Relaxed structures from a DFT study of these cases:
- a Zn vacancy near the interface of amorphous HfO2 on amorphous InGaZn4O7
- a Zn vacancy with added H near the interface of amorphous HfO2 on amorphous InGaZn4O7

They can include metastable forms and reference structures, such as a clean host or a free molecule. Learned potentials proposed many of the starting structures, and made any amorphous part.

A periodic cell (Ga11Hf40In11O157Zn43, charge -2), relaxed in r2SCAN:
262
Lattice="11 0 0 0 11 0 0 0 26.5684" pbc="T T T"
O 4.374 8.585 0.132
O 10.941 7.092 0.551
O 2.934 6.446 0.664
In 1.46 2.492 0.839
O 6.745 8.922 0.928
O 9.703 9.463 0.879
Zn 0.133 10.76 1.038
Zn 7.33 7.062 1.102
O 6.163 5.501 1.316
Zn 5.894 1.746 1.431
O 1.856 9.934 1.421
O 1.259 4.45 1.471
Zn 2.856 8.331 1.475
O 5.164 10.935 1.51
In 7.967 10.454 1.602
O 10.842 1.545 2.001
Zn 4.42 5.981 1.972
Zn 3.317 0.023 2.123
Zn 10.152 7.892 2.186
O 7.79 1.395 2.294
O 2.619 1.817 2.456
Zn 5.516 9.09 2.538
O 5.378 3.183 2.578
O 8.864 4.075 2.677
Zn 6.889 4.314 2.713
O 8.413 7.212 2.745
Ga 9.282 2.315 2.772
O 4.207 7.75 2.883
Zn 1.46 5.132 3.223
O 3.448 5.344 3.568
O 0.101 6.473 3.643
O 7.023 9.924 3.596
Zn 0.97 1.792 3.69
In 3.728 3.158 3.757
O 10.255 9.134 3.913
O 3.977 10.534 3.978
In 8.998 5.69 4.098
Zn 5.76 0.185 4.427
O 1.698 3.463 4.421
O 9.954 1.819 4.495
O 2.172 8.329 4.547
Zn 8.213 8.739 4.545
O 7.043 4.845 4.63
Ga 3.55 6.942 4.644
Ga 0.396 7.911 4.771
Zn 10.164 10.892 4.759
O 5.027 2.003 5.039
O 1.264 0.266 5.062
Ga 2.729 9.999 5.149
Zn 6.373 3.31 5.515
O 8.26 7.164 5.62
O 5.018 7.351 5.687
O 10.007 4.905 5.81
Zn 1 4.643 5.883
Zn 9.531 3.016 6.08
O 2.365 6.021 6.094
Zn 6.466 6.106 6.096
O 8.888 10.296 6.095
O 5.984 10.783 6.424
Ga 1.19 1.324 6.617
O 0.115 7.909 6.59
O 7.767 2.335 6.66
Zn 4.723 1.328 6.826
Zn 5.259 8.91 6.824
Ga 7.692 0.437 6.918
O 0.432 2.952 6.901
O 5.227 4.401 6.851
O 3.223 9.493 6.885
O 2.867 1.147 7.347
In 9.391 6.519 7.292
Zn 3.619 5.277 7.471
Zn 1.901 7.733 7.526
Zn 10.205 9.502 7.48
O 0.092 0.262 7.659
O 7.497 5.573 7.892
In 6.443 3.757 8.495
O 6.034 8.316 8.5
Ga 2.692 10.541 8.478
O 5.255 1.977 8.59
O 10.581 5.429 8.623
O 3.28 6.877 8.61
O 9.262 8.248 8.632
O 7.782 0.245 8.734
Zn 0.571 3.778 8.718
O 2.499 4.17 8.962
O 1.505 9.177 8.951
Zn 3.336 2.432 9.261
Ga 0.218 0.844 9.42
Zn 4.345 8.325 9.504
Zn 5.908 0.368 9.556
In 6.729 6.621 9.587
O 4.212 10.326 9.619
O 2.031 0.885 9.78
O 10.537 2.492 9.814
O 5.34 5.021 9.952
In 8.19 9.425 9.984
Ga 10.326 5.948 10.344
O 10.142 10.707 10.312
Zn 8.336 1.508 10.39
O 7.35 3.2 10.434
In 2.885 5.831 10.42
O 8.504 6.095 10.77
O 0.87 6.843 10.785
In 0.565 8.912 10.827
O 7.159 0.022 11.12
O 4.041 2.216 11.104
O 6.83 8.138 11.09
O 4.037 7.428 11.226
Zn 5.502 3.562 11.324
In 3.406 0.093 11.556
Zn 8.478 4.327 11.617
O 10.515 4.618 11.683
O 9.539 8.721 11.659
Zn 10.824 2.703 11.765
O 1.603 10.198 12.077
O 2.47 4.808 12.214
Zn 9.631 10.702 12.225
O 9.173 1.663 12.282
Ga 5.334 8.109 12.313
Zn 2.769 2.812 12.446
Zn 8.269 7.392 12.416
O 4.859 9.869 12.544
Zn 0.706 5.644 12.933
Zn 6.497 10.872 12.928
O 1.053 2.045 13.062
O 5.199 4.049 13.198
O 6.385 7.052 13.433
O 3.782 1.014 13.515
O 8.235 4.179 13.554
O 1.398 7.336 13.599
Zn 1.084 0.082 13.788
O 6.616 1.66 13.812
Ga 8.334 2.344 13.829
Zn 3.594 5.093 13.799
O 9.446 6.78 13.877
Zn 6.526 5.141 14
O 10.242 10.149 13.951
Zn 10.722 8.231 14.11
O 7.192 9.617 14.276
O 3.017 3.267 14.478
O 0 4.457 14.643
Zn 4.126 10.34 14.606
Hf 4.878 2.28 14.705
O 4.479 8.369 14.788
O 2.195 9.96 14.989
Hf 1.167 2.879 15.068
O 9.319 1.626 15.194
Hf 2.486 7.876 15.219
Hf 9.31 5.37 15.313
Hf 8.748 10.397 15.387
O 3.081 5.922 15.451
Hf 6.485 7.931 15.455
O 7.268 5.994 15.624
O 0.937 1.071 15.746
O 5.162 3.873 16.02
O 0.583 8.048 16.046
O 4.815 0.774 16.067
O 8.455 8.436 16.13
O 8.231 3.869 16.248
O 7.559 0.53 16.574
O 10.227 10.117 16.674
O 1.903 3.487 16.89
Hf 1.306 10.363 16.9
O 5.301 6.526 17.026
O 5.883 9.123 17.014
Hf 3.464 4.812 17.128
O 9.819 6.096 17.134
Hf 8.775 2.153 17.2
O 2.831 8.779 17.186
Hf 6.62 4.767 17.365
Hf 10.085 8.106 17.401
Hf 5.866 0.092 17.685
O 1.981 0.748 18.146
O 10.282 3.581 18.059
Hf 4.424 7.973 18.128
O 10.144 1.101 18.341
O 7.253 2.867 18.312
O 2.985 6.263 18.44
Hf 0.932 2.358 18.53
O 4.901 4.269 18.514
O 0.337 9.398 18.636
O 7.683 5.866 18.765
O 8.768 8.665 18.931
O 7.47 0.248 19.044
O 4.689 9.907 18.951
O 5.104 1.502 19.232
Hf 9.58 5.16 19.191
O 2.292 3.787 19.361
O 0.291 6.831 19.374
Hf 9.358 10.618 19.554
O 5.588 7.45 19.815
Hf 4.188 3.23 20.092
Hf 1.825 5.661 20.162
Hf 7.198 1.983 20.299
Hf 7.636 7.675 20.265
O 8.641 3.637 20.364
Hf 1.038 8.754 20.375
O 0.607 1.99 20.528
O 2.377 10.299 20.583
Hf 4.34 10.957 20.569
O 10.914 4.671 20.762
O 2.682 7.568 20.766
O 8.963 1.112 20.855
O 8.956 6.405 20.959
O 5.898 3.399 21.127
O 10.855 10.326 21.053
O 3.33 1.656 21.197
O 3.612 5.034 21.237
O 8.33 9.506 21.297
O 6.15 0.509 21.441
Hf 9.986 2.737 21.568
Hf 4.68 7.327 21.66
Hf 1.568 0.715 21.839
O 4.699 9.417 21.887
O 6.696 7.955 22.148
O 10.944 7.956 22.066
O 1.388 5.879 22.352
Hf 10.193 5.887 22.495
O 7.869 2.52 22.684
O 5.768 5.855 22.658
Hf 6.591 10.009 22.693
Hf 9.878 9.839 22.848
O 1.738 3.21 22.948
O 10.826 1.13 22.953
Hf 6.543 4.034 22.989
O 1.595 9.706 23.02
O 10.301 3.916 23.215
Hf 2.955 4.638 23.163
O 3.589 7.245 23.385
Hf 1.563 7.687 23.427
O 8.278 5.45 23.465
O 4.626 3.448 23.642
O 8.274 10.852 23.568
O 2.353 0.958 23.793
O 8.842 8.217 23.767
Hf 7.094 7.052 24.087
O 5.718 0.574 24.239
Hf 0.53 2.441 24.483
O 10.973 6.707 24.478
O 6.066 8.867 24.502
Hf 7.751 1.466 24.666
O 10.746 9.671 24.762
Hf 4.057 1.841 24.852
Zn 9.131 4.104 24.906
O 2.465 5.626 24.877
O 7.173 3.538 24.991
Hf 1.821 10.396 25.017
O 9.536 2.064 25.12
O 5.593 6.084 25.264
O 2.133 8.373 25.265
Hf 3.898 7.121 25.486
O 2.391 2.885 25.579
Hf 9.846 8.07 25.64
O 10.977 4.081 25.739
O 3.655 10.988 25.764
O 8.177 6.984 25.905
O 0.806 0.863 26.049
Hf 5.551 10.144 26.067
O 7.287 0.334 26.317
Zn 5.894 4.359 26.275
O 5.096 2.561 26.383
Hf 1.081 5.622 26.405

A periodic cell (Ga11Hf40In11O157Zn43), relaxed in r2SCAN:
262
Lattice="11 0 0 0 11 0 0 0 26.5684" pbc="T T T"
O 4.384 8.593 0.17
O 10.976 7.061 0.535
O 2.974 6.435 0.691
In 1.491 2.433 0.89
O 6.781 8.904 0.922
O 9.748 9.423 0.898
Zn 7.345 7.037 1.071
Zn 0.197 10.706 1.069
O 6.193 5.476 1.316
Zn 5.889 1.741 1.46
O 1.305 4.405 1.512
Zn 2.886 8.293 1.527
O 5.183 10.919 1.53
O 1.873 9.881 1.584
In 8.005 10.443 1.567
O 10.875 1.488 2.05
Zn 4.442 5.916 1.999
Zn 10.207 7.836 2.184
Zn 3.353 10.981 2.201
O 7.792 1.362 2.289
O 2.636 1.768 2.521
Zn 5.541 9.066 2.5
O 5.377 3.189 2.6
O 8.903 4.009 2.667
Zn 6.927 4.28 2.692
O 8.453 7.131 2.734
Ga 9.299 2.244 2.788
O 4.28 7.697 2.924
Zn 1.49 5.065 3.284
O 3.471 5.307 3.625
O 7.076 9.861 3.601
O 0.111 6.405 3.677
Zn 0.978 1.7 3.757
In 3.747 3.101 3.805
O 10.226 9.044 4.003
O 4.006 10.462 4.048
In 9.065 5.577 4.098
Zn 8.179 8.474 4.308
Zn 5.813 0.051 4.494
O 9.901 1.718 4.527
O 1.71 3.388 4.492
O 7.106 4.772 4.629
O 2.184 8.247 4.557
Ga 3.614 6.929 4.652
Ga 0.408 7.83 4.829
Zn 10.084 10.789 4.842
O 5.095 1.885 5.018
O 1.235 0.186 5.128
Ga 2.713 9.925 5.168
Zn 6.393 3.228 5.447
O 8.289 7.078 5.607
O 5.034 7.331 5.791
O 10.021 4.793 5.859
Zn 1.01 4.507 5.978
Zn 9.523 2.898 6.11
O 2.352 5.939 6.149
Zn 6.464 6.025 6.086
O 9.07 10.406 6.454
O 6.056 10.695 6.536
Ga 1.174 1.204 6.71
O 0.19 7.786 6.659
Zn 4.72 1.248 6.795
O 7.747 2.309 6.794
O 5.262 4.325 6.752
O 3.2 9.397 6.902
O 0.344 2.789 7.006
Zn 5.273 8.863 6.975
Ga 7.705 0.428 7.1
In 9.367 6.375 7.271
O 2.888 1.121 7.36
Zn 3.627 5.088 7.392
Zn 2.062 7.531 7.531
Zn 10.327 9.322 7.564
O 7.403 5.591 7.948
O 0.512 10.878 7.871
In 6.513 3.651 8.393
O 5.219 1.983 8.516
Ga 2.622 10.451 8.457
O 3.537 6.679 8.62
O 10.527 5.447 8.752
O 9.414 7.988 8.755
O 6.207 8.338 8.756
Zn 0.423 3.726 8.852
O 2.408 4.066 8.882
O 7.733 0.2 8.973
Zn 3.266 2.329 9.165
O 1.987 8.798 9.215
O 4.229 10.302 9.481
Zn 5.761 0.431 9.567
Ga 0.24 0.608 9.617
Zn 4.179 8.366 9.633
In 8.005 9.194 9.621
In 6.355 6.411 9.676
O 2.058 0.722 9.835
O 10.492 2.248 9.816
O 5.244 4.629 9.925
O 7.507 3.385 10.293
Ga 9.961 6.275 10.28
In 3.331 5.443 10.354
O 10.353 10.222 10.413
Zn 8.133 1.582 10.486
O 8.119 6.419 10.897
O 4.713 7.09 11.037
O 3.795 2.279 11.086
In 1.056 8.887 11.061
O 6.344 1.052 11.292
Zn 5.63 3.02 11.373
O 10.32 4.673 11.45
O 10.954 7.239 11.454
In 3.512 0.175 11.566
Zn 8.355 4.516 11.613
Zn 10.619 2.757 11.722
O 7.903 9.373 11.664
O 2.36 4.875 12.12
O 4.887 9.692 12.136
Zn 9.419 10.598 12.076
O 9.068 1.569 12.248
O 1.7 10.396 12.242
Zn 2.537 2.861 12.362
O 2.628 7.65 12.403
Zn 7.959 7.644 12.595
Zn 0.55 5.659 12.701
Ga 4.62 8.001 12.743
Zn 6.457 10.702 12.735
O 0.866 2.155 13.043
O 5.185 3.98 13.13
O 6.195 7.101 13.434
O 8.214 4.198 13.529
O 1.657 7.449 13.514
O 3.923 0.901 13.553
Zn 3.55 5.031 13.726
Ga 8.306 2.35 13.816
O 9.288 6.899 13.822
O 10.147 10.047 13.755
Zn 0.942 0.124 13.862
Zn 6.454 5.144 13.95
O 6.645 1.649 14.002
Zn 10.697 8.201 14.051
O 7.098 9.636 14.305
O 2.955 3.227 14.373
O 10.989 4.618 14.502
Hf 4.893 2.287 14.683
O 4.356 8.463 14.664
Zn 3.988 10.443 14.833
Hf 1.102 2.983 15.011
O 2.071 9.927 15.123
O 9.339 1.613 15.155
Hf 9.275 5.442 15.267
Hf 8.708 10.389 15.316
O 3.103 5.929 15.379
Hf 2.449 7.872 15.493
Hf 6.449 7.943 15.486
O 7.233 5.997 15.577
O 0.938 1.147 15.682
O 0.474 7.668 15.811
O 5.129 3.934 15.98
O 8.393 8.452 16.145
O 4.759 0.853 16.157
O 8.271 3.887 16.2
O 10.342 9.976 16.423
O 7.605 0.482 16.591
O 1.845 3.584 16.83
O 5.293 6.632 16.981
O 5.756 9.176 16.953
Hf 1.273 10.543 16.972
Hf 3.46 4.822 17.09
O 9.746 6.102 17.145
Hf 8.798 2.155 17.154
Hf 6.626 4.757 17.331
O 2.744 8.819 17.293
Hf 10.082 8.11 17.358
Hf 5.873 0.134 17.695
O 2.047 0.915 18.136
O 10.239 3.567 18.06
O 10.213 1.025 18.206
Hf 4.433 7.995 18.2
O 7.259 2.872 18.257
O 2.992 6.312 18.362
Hf 0.931 2.468 18.541
O 4.904 4.3 18.478
O 0.289 9.465 18.587
O 7.634 5.856 18.747
O 8.769 8.678 18.873
O 7.479 0.273 19.048
O 4.728 9.938 18.971
O 5.128 1.538 19.242
Hf 9.525 5.175 19.182
O 2.309 3.859 19.311
O 0.334 6.918 19.326
Hf 9.365 10.636 19.54
O 5.606 7.47 19.816
Hf 4.199 3.275 20.078
Hf 1.829 5.717 20.141
Hf 7.199 2.005 20.288
Hf 7.652 7.729 20.268
Hf 1.048 8.79 20.331
O 8.629 3.67 20.351
O 0.605 2.043 20.512
O 2.38 10.347 20.527
Hf 4.348 0.003 20.575
O 10.92 4.722 20.722
O 2.721 7.618 20.694
O 8.991 1.157 20.8
O 8.969 6.444 20.92
O 10.868 10.36 21.03
O 5.904 3.434 21.112
O 3.325 1.706 21.179
O 3.625 5.08 21.2
O 8.356 9.524 21.259
O 6.163 0.54 21.445
Hf 9.98 2.772 21.571
Hf 4.69 7.365 21.669
Hf 1.569 0.744 21.815
O 4.688 9.455 21.896
O 10.96 7.994 22.029
O 6.699 7.997 22.146
O 1.407 5.929 22.317
Hf 10.207 5.921 22.477
O 7.891 2.542 22.657
O 5.768 5.884 22.661
Hf 6.57 10.05 22.72
Hf 9.883 9.852 22.828
O 10.842 1.177 22.931
O 1.774 3.286 22.997
Hf 6.564 4.06 22.973
O 1.624 9.74 22.98
O 10.319 3.958 23.201
Hf 3.002 4.711 23.154
O 8.281 5.476 23.427
O 3.576 7.225 23.37
Hf 1.559 7.724 23.416
O 8.285 10.878 23.54
O 4.646 3.48 23.65
O 2.358 1.001 23.775
O 8.847 8.24 23.756
Hf 7.102 7.069 24.082
O 5.728 0.576 24.227
O 10.983 6.727 24.434
Hf 0.562 2.468 24.489
O 6.044 8.87 24.509
Hf 7.771 1.481 24.665
O 10.776 9.66 24.726
Hf 4.066 1.873 24.858
Zn 9.152 4.125 24.893
O 2.487 5.629 24.903
O 7.2 3.557 24.969
Hf 1.84 10.424 24.976
O 9.558 2.075 25.101
O 2.17 8.409 25.246
O 5.606 6.107 25.272
Hf 3.905 7.14 25.499
O 2.404 2.87 25.635
Hf 9.878 8.06 25.622
O 10.988 4.091 25.738
O 3.663 0.002 25.754
O 8.209 6.973 25.886
O 0.824 0.834 26.07
Hf 5.552 10.153 26.072
O 7.309 0.316 26.293
Zn 5.916 4.364 26.255
O 5.142 2.551 26.383
Hf 1.127 5.573 26.449

A periodic cell (Ga11Hf40In11O157Zn43), relaxed in r2SCAN:
262
Lattice="11 0 0 0 11 0 0 0 26.5684" pbc="T T T"
O 4.373 8.609 0.121
O 10.95 7.104 0.541
O 2.94 6.474 0.647
In 1.445 2.522 0.842
O 6.732 8.943 0.932
O 9.706 9.475 0.883
Zn 0.127 10.784 1.039
Zn 7.3 7.085 1.107
Zn 5.902 1.799 1.45
O 6.131 5.507 1.355
Zn 2.828 8.367 1.401
O 1.289 4.487 1.464
O 1.835 9.961 1.487
O 5.17 10.988 1.475
In 7.968 10.482 1.578
O 10.847 1.574 2.019
Zn 4.387 6.037 1.976
Zn 3.317 0.086 2.063
Zn 10.17 7.918 2.166
O 7.801 1.434 2.266
O 2.603 1.862 2.476
Zn 5.48 9.18 2.517
Ga 9.284 2.364 2.744
O 8.88 4.128 2.652
Zn 6.896 4.345 2.727
O 5.454 3.107 2.791
O 8.415 7.264 2.763
O 4.18 7.814 2.884
Zn 1.455 5.198 3.203
O 3.442 5.43 3.64
O 0.129 6.564 3.61
O 7.029 9.982 3.571
Zn 0.956 1.852 3.725
In 3.68 3.204 3.781
O 10.281 9.215 3.902
O 4.022 10.531 3.893
In 9.008 5.717 4.09
Zn 5.761 0.28 4.387
O 1.661 3.557 4.414
Zn 8.179 8.701 4.427
O 9.933 1.875 4.495
Ga 3.631 7.068 4.614
O 7.079 4.813 4.658
Zn 10.102 10.96 4.703
Ga 0.4 7.984 4.754
O 2.21 8.383 4.8
Ga 2.787 10.117 5.122
O 1.352 0.391 5.163
O 4.815 1.995 5.177
Zn 6.207 3.314 5.453
O 8.211 7.2 5.618
O 10.031 4.965 5.79
O 5.028 7.417 5.751
Zn 1.026 4.688 5.916
Zn 9.516 3.095 6.055
Zn 6.474 6.106 6.079
O 8.905 10.376 6.101
O 2.367 6.033 6.347
O 6.093 10.859 6.338
O 10.999 7.859 6.535
Ga 1.149 1.363 6.743
O 7.755 2.433 6.713
Zn 5.478 9.017 6.724
O 5.278 4.508 6.837
O 3.554 10.018 6.832
Ga 7.729 0.527 6.927
Zn 4.507 1.056 6.855
O 0.412 3.008 6.909
In 9.385 6.536 7.269
Zn 10.188 9.513 7.35
Zn 1.827 7.489 7.543
O 10.973 0.316 7.701
Zn 3.75 5.355 7.66
O 2.635 1.257 7.875
O 7.563 5.563 7.905
In 6.585 3.652 8.35
O 6.348 8.39 8.375
O 5.224 1.991 8.453
Ga 2.66 10.403 8.502
O 10.516 5.412 8.645
O 1.396 9.065 8.603
O 7.698 0.269 8.745
Zn 0.655 3.857 8.689
O 9.412 8.321 8.737
O 3.424 7.015 8.899
O 2.531 4.335 8.996
Zn 3.473 2.67 9.166
Ga 0.036 0.848 9.442
Zn 5.806 0.482 9.49
Zn 4.672 8.375 9.505
In 6.671 6.435 9.595
O 4.183 10.282 9.622
O 5.343 4.827 9.782
In 7.788 9.313 9.825
O 10.899 2.553 9.905
O 1.73 0.264 10.189
In 0.002 8.79 10.262
O 9.956 10.713 10.303
O 7.348 3.117 10.391
Ga 10.197 5.804 10.384
Zn 8.145 1.357 10.518
In 2.691 5.921 10.583
O 8.376 6.082 10.847
O 0.658 6.89 10.757
O 6.091 7.996 10.885
O 3.933 2.141 10.989
O 6.873 10.927 11.087
Zn 5.471 3.526 11.25
O 1.59 10.216 11.27
O 9.045 8.748 11.522
In 3.624 0.063 11.591
Zn 8.348 4.248 11.669
O 10.342 4.554 11.742
Zn 10.807 2.676 11.855
O 2.139 4.601 12.147
O 3.91 6.636 12.15
Zn 9.468 10.57 12.21
O 9.127 1.565 12.272
Zn 2.707 2.727 12.432
Zn 8.273 7.311 12.539
Ga 5.146 7.884 12.605
O 4.779 9.709 12.621
Zn 0.548 5.589 13.04
Zn 6.468 10.716 12.976
O 1.014 1.909 13.126
O 5.201 3.945 13.11
O 3.782 0.981 13.464
Zn 3.563 5.194 13.488
O 6.562 6.989 13.459
O 1.402 7.305 13.532
O 8.188 4.083 13.6
O 6.607 1.549 13.791
Ga 8.317 2.248 13.855
O 9.578 6.673 13.854
O 10.266 10.04 13.857
Zn 0.905 0.156 14.011
Zn 6.466 5.04 14.058
Zn 10.782 8.164 14.203
O 7.265 9.544 14.289
O 3.055 3.261 14.421
Hf 4.896 2.273 14.655
O 10.993 4.373 14.674
O 4.563 8.273 14.71
Zn 4.112 10.297 14.662
O 2.148 9.91 14.864
Hf 1.256 2.897 15.112
Hf 2.51 7.79 15.135
O 9.331 1.494 15.182
O 3.122 5.862 15.316
Hf 9.316 5.306 15.357
Hf 8.81 10.299 15.418
Hf 6.557 7.853 15.521
O 7.305 5.917 15.659
O 0.997 1.095 15.84
O 5.259 3.855 15.934
O 4.825 0.722 16.02
O 0.67 7.789 16.049
O 8.277 3.776 16.245
O 8.529 8.343 16.153
O 7.618 0.407 16.611
O 10.41 9.963 16.555
O 1.982 3.504 16.909
Hf 1.433 10.337 16.949
Hf 3.534 4.855 17.025
O 5.304 6.5 16.988
O 5.918 9.078 17.023
O 2.928 8.805 17.059
Hf 8.814 2.072 17.207
O 9.828 6.01 17.165
Hf 6.662 4.682 17.384
Hf 10.228 8.007 17.448
Hf 5.872 0.063 17.682
O 10.294 3.493 18.075
Hf 4.436 7.943 18.123
O 2.064 0.735 18.189
O 10.174 0.978 18.308
O 7.275 2.803 18.299
O 4.903 4.221 18.45
O 2.996 6.252 18.374
Hf 0.965 2.33 18.541
O 0.507 9.326 18.592
O 7.682 5.821 18.754
O 8.86 8.638 18.931
O 4.671 9.896 18.925
O 7.44 0.212 19.074
O 5.113 1.49 19.222
Hf 9.581 5.118 19.195
O 0.27 6.797 19.308
O 2.262 3.764 19.41
Hf 9.322 10.603 19.588
O 5.609 7.436 19.794
Hf 4.181 3.224 20.065
Hf 1.819 5.651 20.136
Hf 7.657 7.667 20.247
Hf 7.181 1.969 20.317
O 8.637 3.618 20.357
Hf 1.071 8.769 20.399
O 0.588 1.97 20.518
O 2.388 10.303 20.615
Hf 4.347 10.956 20.556
O 2.702 7.56 20.702
O 10.912 4.666 20.768
O 8.951 1.109 20.86
O 8.956 6.384 20.945
O 10.847 10.317 21.036
O 5.886 3.405 21.113
O 3.337 1.661 21.179
O 3.616 5.043 21.215
O 8.316 9.493 21.286
O 6.138 0.513 21.462
Hf 9.98 2.733 21.574
Hf 4.687 7.306 21.644
Hf 1.578 0.738 21.848
O 4.724 9.398 21.847
O 6.709 7.919 22.132
O 10.944 7.944 22.061
O 1.396 5.888 22.331
Hf 10.189 5.885 22.49
O 7.863 2.523 22.672
O 5.74 5.848 22.689
Hf 6.603 9.976 22.669
O 1.724 3.2 22.924
Hf 9.898 9.838 22.857
O 10.827 1.129 22.956
Hf 6.524 4.028 22.987
O 1.55 9.71 23.015
Hf 2.945 4.629 23.14
O 10.297 3.918 23.219
O 3.587 7.301 23.366
Hf 1.553 7.681 23.44
O 8.27 5.449 23.465
O 8.273 10.85 23.543
O 4.609 3.445 23.645
O 2.376 0.963 23.791
O 8.842 8.22 23.767
Hf 7.098 7.05 24.091
O 5.703 0.606 24.278
Hf 0.516 2.46 24.485
O 10.968 6.706 24.481
O 6.06 8.873 24.483
Hf 7.754 1.46 24.645
O 2.467 5.659 24.843
O 10.733 9.686 24.774
Hf 4.051 1.863 24.889
Zn 9.113 4.109 24.91
O 7.149 3.53 24.988
Hf 1.809 10.416 25.006
O 9.531 2.078 25.118
O 5.6 6.106 25.289
O 2.124 8.395 25.273
Hf 3.909 7.15 25.459
O 2.368 2.915 25.571
Hf 9.839 8.078 25.644
O 3.634 0.01 25.791
O 10.964 4.095 25.75
O 8.169 6.995 25.92
Hf 5.552 10.17 26.048
O 0.804 0.879 26.055
O 7.306 0.33 26.295
Zn 5.887 4.387 26.269
Hf 1.084 5.636 26.38
O 5.046 2.622 26.453
